Relaxed structures from a DFT study of AlH2Br adsorbed on Al-terminated Al3Ta(110)

They can include metastable forms and reference structures, such as a clean host or a free molecule. Learned potentials proposed many of the starting structures, and made any amorphous part.

A slab (Al67BrH2Ta18), relaxed in rev-vdW-DF2 with the first 48 atoms held:
88
Lattice="10.8783 0 0 -2.7196 12.8247 0 0 0 25" pbc="T T F"
Al 1.36 2.138 6
Al 4.079 2.138 6
Al 6.799 2.138 6
Al 9.518 2.138 6
Al -1.36 6.412 6
Al 1.36 6.412 6
Al 4.079 6.412 6
Al 6.799 6.412 6
Al -1.36 10.687 6
Al 1.36 10.687 6
Al 4.079 10.687 6
Al 6.799 10.687 6
Al 0 0 7.36
Ta 2.72 0 7.36
Al 5.439 0 7.36
Ta 8.159 0 7.36
Ta 0 4.275 7.36
Al 2.72 4.275 7.36
Ta 5.439 4.275 7.36
Al 8.159 4.275 7.36
Al 0 8.55 7.36
Ta 2.72 8.55 7.36
Al 5.439 8.55 7.36
Ta 8.159 8.55 7.36
Al 1.36 2.138 8.72
Al 4.079 2.138 8.72
Al 6.799 2.138 8.72
Al 9.518 2.138 8.72
Al -1.36 6.412 8.72
Al 1.36 6.412 8.72
Al 4.079 6.412 8.72
Al 6.799 6.412 8.72
Al -1.36 10.687 8.72
Al 1.36 10.687 8.72
Al 4.079 10.687 8.72
Al 6.799 10.687 8.72
Ta 0 0 10.079
Al 2.72 0 10.079
Ta 5.439 0 10.079
Al 8.159 0 10.079
Al 0 4.275 10.079
Ta 2.72 4.275 10.079
Al 5.439 4.275 10.079
Ta 8.159 4.275 10.079
Ta 0 8.55 10.079
Al 2.72 8.55 10.079
Ta 5.439 8.55 10.079
Al 8.159 8.55 10.079
Al 1.359 2.137 11.415
Al 4.081 2.143 11.412
Al 6.798 2.142 11.413
Al 9.519 2.136 11.419
Al -1.357 6.413 11.399
Al 1.359 6.41 11.416
Al 4.079 6.41 11.415
Al 6.796 6.412 11.4
Al -1.36 10.682 11.423
Al 1.359 10.693 11.401
Al 4.081 10.692 11.402
Al 6.799 10.682 11.422
Ta 2.729 0.001 12.784
Ta 0.001 4.274 12.797
Ta 5.438 4.277 12.792
Ta 2.718 8.547 12.777
Ta 8.159 8.549 12.789
Ta 5.431 12.822 12.784
Al 5.44 0.016 12.993
Al 2.719 4.276 13.01
Al 8.159 4.273 13.028
Al 0.007 8.571 12.983
Al 5.431 8.571 12.984
Al 8.158 12.796 13.047
Al 4.079 2.135 14.049
Al -1.346 6.413 14.026
Al 6.782 6.412 14.027
Al 1.391 10.7 14.026
Al 4.047 10.698 14.028
Al 1.359 2.132 14.054
Al 6.803 2.134 14.053
Al 9.517 2.131 14.058
Al 1.364 6.417 14.054
Al 4.076 6.417 14.054
Al -1.279 10.727 14.133
Al 6.718 10.723 14.133
Al 8.162 8.983 15.469
H -1.51 10.238 15.813
H 6.951 10.232 15.815
Br 8.171 7.548 17.288

A slab (Al67BrH2Ta18), relaxed in rev-vdW-DF2 with the first 48 atoms held:
88
Lattice="10.8783 0 0 -2.7196 12.8247 0 0 0 25" pbc="T T F"
Al 1.36 2.138 6
Al 4.079 2.138 6
Al 6.799 2.138 6
Al 9.518 2.138 6
Al -1.36 6.412 6
Al 1.36 6.412 6
Al 4.079 6.412 6
Al 6.799 6.412 6
Al -1.36 10.687 6
Al 1.36 10.687 6
Al 4.079 10.687 6
Al 6.799 10.687 6
Al 0 0 7.36
Ta 2.72 0 7.36
Al 5.439 0 7.36
Ta 8.159 0 7.36
Ta 0 4.275 7.36
Al 2.72 4.275 7.36
Ta 5.439 4.275 7.36
Al 8.159 4.275 7.36
Al 0 8.55 7.36
Ta 2.72 8.55 7.36
Al 5.439 8.55 7.36
Ta 8.159 8.55 7.36
Al 1.36 2.138 8.72
Al 4.079 2.138 8.72
Al 6.799 2.138 8.72
Al 9.518 2.138 8.72
Al -1.36 6.412 8.72
Al 1.36 6.412 8.72
Al 4.079 6.412 8.72
Al 6.799 6.412 8.72
Al -1.36 10.687 8.72
Al 1.36 10.687 8.72
Al 4.079 10.687 8.72
Al 6.799 10.687 8.72
Ta 0 0 10.079
Al 2.72 0 10.079
Ta 5.439 0 10.079
Al 8.159 0 10.079
Al 0 4.275 10.079
Ta 2.72 4.275 10.079
Al 5.439 4.275 10.079
Ta 8.159 4.275 10.079
Ta 0 8.55 10.079
Al 2.72 8.55 10.079
Ta 5.439 8.55 10.079
Al 8.159 8.55 10.079
Al 1.358 2.142 11.413
Al 4.079 2.135 11.419
Al 6.798 2.137 11.415
Al 9.519 2.143 11.412
Al 1.357 6.412 11.4
Al 4.082 6.413 11.399
Al 6.797 6.41 11.416
Al 9.517 6.41 11.415
Al -1.359 10.692 11.402
Al 1.359 10.682 11.421
Al 4.078 10.682 11.422
Al 6.797 10.693 11.401
Ta 8.166 0.001 12.784
Ta -0.003 4.277 12.791
Ta 5.438 4.273 12.796
Ta 2.718 8.548 12.789
Ta 8.155 8.546 12.777
Ta -0.01 12.822 12.784
Al -0.001 0.015 12.993
Al 2.717 4.272 13.028
Al 8.157 4.276 13.01
Al -0.01 8.571 12.983
Al 5.444 8.571 12.983
Al 2.717 12.796 13.046
Al 9.516 2.134 14.049
Al 1.341 6.412 14.026
Al 4.091 6.412 14.026
Al -1.394 10.698 14.028
Al 6.828 10.7 14.026
Al 1.361 2.133 14.053
Al 4.076 2.131 14.058
Al 6.796 2.132 14.054
Al 6.802 6.417 14.054
Al 9.513 6.417 14.054
Al 1.278 10.722 14.131
Al 4.158 10.726 14.13
Al 2.72 8.983 15.467
H 1.508 10.233 15.815
H 3.927 10.24 15.813
Br 2.734 7.551 17.288

A slab (Al67BrH2Ta18), relaxed in rev-vdW-DF2 with the first 48 atoms held:
88
Lattice="10.8783 0 0 -2.7196 12.8247 0 0 0 25" pbc="T T F"
Al 1.36 2.138 6
Al 4.079 2.138 6
Al 6.799 2.138 6
Al 9.518 2.138 6
Al -1.36 6.412 6
Al 1.36 6.412 6
Al 4.079 6.412 6
Al 6.799 6.412 6
Al -1.36 10.687 6
Al 1.36 10.687 6
Al 4.079 10.687 6
Al 6.799 10.687 6
Al 0 0 7.36
Ta 2.72 0 7.36
Al 5.439 0 7.36
Ta 8.159 0 7.36
Ta 0 4.275 7.36
Al 2.72 4.275 7.36
Ta 5.439 4.275 7.36
Al 8.159 4.275 7.36
Al 0 8.55 7.36
Ta 2.72 8.55 7.36
Al 5.439 8.55 7.36
Ta 8.159 8.55 7.36
Al 1.36 2.138 8.72
Al 4.079 2.138 8.72
Al 6.799 2.138 8.72
Al 9.518 2.138 8.72
Al -1.36 6.412 8.72
Al 1.36 6.412 8.72
Al 4.079 6.412 8.72
Al 6.799 6.412 8.72
Al -1.36 10.687 8.72
Al 1.36 10.687 8.72
Al 4.079 10.687 8.72
Al 6.799 10.687 8.72
Ta 0 0 10.079
Al 2.72 0 10.079
Ta 5.439 0 10.079
Al 8.159 0 10.079
Al 0 4.275 10.079
Ta 2.72 4.275 10.079
Al 5.439 4.275 10.079
Ta 8.159 4.275 10.079
Ta 0 8.55 10.079
Al 2.72 8.55 10.079
Ta 5.439 8.55 10.079
Al 8.159 8.55 10.079
Al 1.36 2.143 11.422
Al 4.077 2.133 11.402
Al 6.8 2.132 11.401
Al 9.519 2.143 11.423
Al 1.362 6.412 11.4
Al 4.079 6.415 11.415
Al 6.799 6.414 11.416
Al 9.515 6.412 11.399
Al -1.361 10.689 11.419
Al 1.36 10.683 11.413
Al 4.078 10.682 11.412
Al 6.799 10.688 11.415
Ta 2.727 0.003 12.784
Ta 8.148 -0.001 12.784
Ta -0.002 4.276 12.79
Ta 5.439 4.278 12.777
Ta 2.719 8.548 12.791
Ta 8.157 8.551 12.796
Al 0 0.029 13.045
Al 2.726 4.254 12.983
Al 8.15 4.254 12.983
Al 5.438 8.549 13.01
Al -0.001 8.552 13.028
Al 2.717 12.809 12.993
Al 4.109 2.127 14.028
Al 6.766 2.124 14.026
Al 1.375 6.414 14.026
Al 9.503 6.413 14.026
Al 4.079 10.691 14.049
Al 1.438 2.101 14.135
Al 9.435 2.096 14.134
Al 4.081 6.407 14.054
Al 6.793 6.408 14.054
Al -1.36 10.694 14.058
Al 1.355 10.691 14.053
Al 6.798 10.693 14.053
Al -0.008 3.841 15.469
H 1.205 2.593 15.817
H 9.666 2.583 15.815
Br -0.032 5.272 17.291

A slab (Al67BrH2Ta18), relaxed in rev-vdW-DF2 with the first 48 atoms held:
88
Lattice="10.8783 0 0 -2.7196 12.8247 0 0 0 25" pbc="T T F"
Al 1.36 2.138 6
Al 4.079 2.138 6
Al 6.799 2.138 6
Al 9.518 2.138 6
Al -1.36 6.412 6
Al 1.36 6.412 6
Al 4.079 6.412 6
Al 6.799 6.412 6
Al -1.36 10.687 6
Al 1.36 10.687 6
Al 4.079 10.687 6
Al 6.799 10.687 6
Al 0 0 7.36
Ta 2.72 0 7.36
Al 5.439 0 7.36
Ta 8.159 0 7.36
Ta 0 4.275 7.36
Al 2.72 4.275 7.36
Ta 5.439 4.275 7.36
Al 8.159 4.275 7.36
Al 0 8.55 7.36
Ta 2.72 8.55 7.36
Al 5.439 8.55 7.36
Ta 8.159 8.55 7.36
Al 1.36 2.138 8.72
Al 4.079 2.138 8.72
Al 6.799 2.138 8.72
Al 9.518 2.138 8.72
Al -1.36 6.412 8.72
Al 1.36 6.412 8.72
Al 4.079 6.412 8.72
Al 6.799 6.412 8.72
Al -1.36 10.687 8.72
Al 1.36 10.687 8.72
Al 4.079 10.687 8.72
Al 6.799 10.687 8.72
Ta 0 0 10.079
Al 2.72 0 10.079
Ta 5.439 0 10.079
Al 8.159 0 10.079
Al 0 4.275 10.079
Ta 2.72 4.275 10.079
Al 5.439 4.275 10.079
Ta 8.159 4.275 10.079
Ta 0 8.55 10.079
Al 2.72 8.55 10.079
Ta 5.439 8.55 10.079
Al 8.159 8.55 10.079
Al 1.359 2.138 11.395
Al 4.079 2.135 11.412
Al 6.801 2.132 11.402
Al 9.519 2.138 11.438
Al -1.36 6.411 11.436
Al 1.358 6.412 11.396
Al 4.08 6.416 11.41
Al 6.802 6.418 11.403
Al -1.363 10.683 11.419
Al 1.357 10.685 11.414
Al 4.077 10.689 11.415
Al 6.796 10.692 11.417
Ta 8.146 0.012 12.801
Ta 0.022 4.275 12.751
Ta 5.443 4.276 12.776
Ta 8.146 8.539 12.802
Ta 2.716 8.551 12.792
Ta -0.004 12.823 12.793
Al 2.738 4.274 12.964
Al 8.172 4.275 12.958
Al 5.43 8.557 13.004
Al 2.709 12.821 13.002
Al 10.873 0.014 13.054
Al -0.007 8.531 13.051
Al 6.768 2.134 14.026
Al 1.378 2.152 14.014
Al 1.38 6.397 14.013
Al 6.767 6.415 14.027
Al 4.075 2.144 14.053
Al 4.075 6.407 14.051
Al -1.367 10.682 14.06
Al 1.354 10.685 14.054
Al 4.082 10.698 14.054
Al 6.799 10.684 14.06
Al 9.483 2.136 14.178
Al 9.483 6.411 14.177
Al -0.386 4.274 15.433
H 9.477 2.88 15.823
H 9.477 5.669 15.823
Br 1.214 4.276 17.118
